Relaxed structures: P-3m1 MgI2(0001) on I41/a BaMoO4(101)

5 cells of MgI2(0001) on 2 of BaMoO4(101), with [1-100] along [11-1]; the film is strained by +4.6% and −1.3% in the plane and −0.7% along its normal. The learned potential PET-MAD placed the film on the substrate, for up to three pairs of terminations. DFT then relaxed up to 6 Å on each side of the interface, with the rest of the substrate held and the rest of the film rigid, and the same atoms of each slab alone.

The interface (16 Ba, 30 I, 15 Mg, 16 Mo and 64 O atoms), relaxed in r2SCAN+rVV10:
141
Lattice="-2.7941 6.9035 0 -8.3823 -6.9035 0 0 0 53.76" pbc="T T F"
O -6.643 -0.126 7.406
O -1.054 -0.126 7.406
Ba -8.302 1.938 7.53
Ba -2.713 1.938 7.53
O -4.992 -2.453 7.705
O -2.198 4.451 7.705
O -7.763 -3.674 8.276
O -4.969 3.23 8.276
Mo -5.535 -0.971 8.479
Mo -2.741 5.932 8.479
O -9.715 0.104 8.74
O -4.127 0.104 8.74
O -6.934 1.824 9.728
O -1.345 1.824 9.728
Mo -8.382 -3.924 9.896
Mo -5.588 2.98 9.896
O -6.283 -1.331 10.057
O -3.488 5.572 10.057
O -9.041 -2.472 10.672
O -3.452 -2.472 10.672
O -7.056 -4.539 10.904
O -4.262 2.365 10.904
Ba -8.377 0.085 11.169
Ba -2.789 0.085 11.169
Ba -5.588 -2.768 12.441
Ba -2.794 4.136 12.441
O -6.887 1.877 12.684
O -1.299 1.877 12.684
O -10.484 -0.184 12.933
O -4.896 -0.184 12.933
O -7.69 -1.255 13.407
O -2.102 -1.255 13.407
Mo -8.382 -5.654 13.719
Mo -5.588 1.249 13.719
O -7.084 -4.467 13.95
O -4.29 2.437 13.95
O -9.681 -2.825 14.765
O -4.093 -2.825 14.765
Mo -8.382 -1.637 14.996
Mo -2.794 -1.637 14.996
O -6.28 0.867 15.308
O -0.692 0.867 15.308
O -9.074 -0.204 15.782
O -3.486 -0.204 15.782
O -7.084 -2.265 16.031
O -4.29 4.639 16.031
Ba -5.588 -4.524 16.274
Ba -2.794 2.38 16.274
Ba -5.588 -0.506 17.552
Ba -2.794 6.397 17.552
O -9.681 -2.765 17.794
O -4.093 -2.765 17.794
O -7.69 -4.826 18.043
O -4.896 2.078 18.043
O -7.69 1.007 18.517
O -2.102 1.007 18.517
Mo -8.382 -3.393 18.829
Mo -5.588 3.511 18.829
O -7.084 -2.205 19.06
O -4.29 4.699 19.06
O -9.681 -0.563 19.875
O -4.093 -0.563 19.875
Mo -8.382 0.625 20.107
Mo -2.794 0.625 20.107
O -9.074 -3.775 20.418
O -6.28 3.129 20.418
O -6.28 -4.846 20.892
O -3.486 2.058 20.892
O -7.084 -0.003 21.141
O -1.496 -0.003 21.141
Ba -5.588 -2.262 21.384
Ba -2.794 4.642 21.384
Ba -8.388 -5.118 22.65
Ba -5.59 1.792 22.654
O -4.148 -0.504 22.942
O -9.751 -0.517 22.955
O -7.709 -2.557 23.155
O -4.914 4.35 23.165
O -4.861 -3.678 23.756
O -2.091 3.192 23.774
Mo -8.389 -1.113 23.927
Mo -2.81 -1.114 23.939
O -7.075 0.078 24.075
O -1.49 0.068 24.101
O -7.017 -5.151 25.025
O -4.268 1.768 25.075
Mo -5.624 -4.069 25.317
Mo -2.849 2.824 25.346
O -8.958 -1.378 25.563
O -3.421 -1.388 25.559
O -6.203 -2.613 26.11
O -3.367 4.31 26.131
Ba -2.827 6.842 26.243
Ba -5.692 -0.095 26.261
O -7.319 2.01 26.42
O -1.747 1.969 26.422
I -8.751 -4.195 29.398
I -4.838 -2.801 29.37
I -8.215 -0.055 29.369
I -4.272 1.349 29.418
I -3.758 5.461 29.488
Mg -7.247 -2.367 31.01
Mg -6.723 1.818 31.018
Mg -7.857 -6.464 31.096
Mg -3.408 -0.996 31.093
Mg -2.748 3.163 31.085
I -6.318 -4.646 32.701
I -9.669 -1.878 32.703
I -5.809 -0.499 32.692
I -1.89 0.874 32.733
I -5.215 3.619 32.712
I -8.726 -4.131 36.237
I -4.815 -2.75 36.237
I -8.168 0.011 36.237
I -4.256 1.392 36.237
I -3.697 5.534 36.237
Mg -7.236 -2.293 37.882
Mg -3.325 -0.912 37.882
Mg -10.589 0.469 37.882
Mg -6.678 1.849 37.882
Mg -2.766 3.23 37.882
I -6.307 -4.598 39.528
I -9.66 -1.837 39.528
I -5.748 -0.456 39.528
I -1.836 0.925 39.528
I -5.189 3.686 39.528
I -8.71 -4.103 43.046
I -4.798 -2.722 43.046
I -8.151 0.04 43.046
I -4.239 1.42 43.046
I -3.681 5.562 43.046
Mg -7.777 -6.405 44.685
Mg -7.218 -2.263 44.685
Mg -3.306 -0.882 44.685
Mg -6.659 1.879 44.685
Mg -2.747 3.26 44.685
I -6.285 -4.565 46.317
I -9.638 -1.803 46.317
I -5.726 -0.423 46.317
I -1.815 0.958 46.317
I -5.168 3.72 46.317

The strained slab of P-3m1 MgI2(0001) alone (30 I and 15 Mg atoms), relaxed in r2SCAN+rVV10:
45
Lattice="-2.7941 6.9035 0 -8.3823 -6.9035 0 0 0 30.24" pbc="T T F"
I -8.795 -4.206 6.685
I -4.883 -2.827 6.685
I -8.236 -0.065 6.686
I -4.324 1.315 6.685
I -3.765 5.459 6.686
Mg -7.303 -2.367 8.321
Mg -3.391 -0.987 8.321
Mg -10.655 0.395 8.321
Mg -6.743 1.775 8.32
Mg -2.833 3.156 8.32
I -6.368 -4.672 9.963
I -9.723 -1.911 9.962
I -5.811 -0.531 9.963
I -1.9 0.851 9.962
I -5.252 3.612 9.963
I -8.758 -4.16 13.474
I -4.846 -2.779 13.474
I -8.199 -0.018 13.474
I -4.287 1.363 13.474
I -3.729 5.505 13.474
Mg -7.268 -2.322 15.12
Mg -3.356 -0.941 15.12
Mg -10.621 0.44 15.12
Mg -6.709 1.82 15.12
Mg -2.798 3.201 15.12
I -6.339 -4.627 16.766
I -9.692 -1.866 16.766
I -5.78 -0.485 16.766
I -1.868 0.896 16.766
I -5.221 3.657 16.766
I -8.742 -4.132 20.284
I -4.83 -2.751 20.284
I -8.183 0.01 20.284
I -4.271 1.391 20.284
I -3.712 5.533 20.284
Mg -7.249 -2.292 21.923
Mg -3.338 -0.912 21.923
Mg -10.602 0.469 21.923
Mg -6.691 1.85 21.923
Mg -2.779 3.231 21.923
I -6.317 -4.594 23.555
I -9.67 -1.832 23.555
I -5.758 -0.452 23.555
I -1.846 0.929 23.555
I -5.199 3.69 23.555
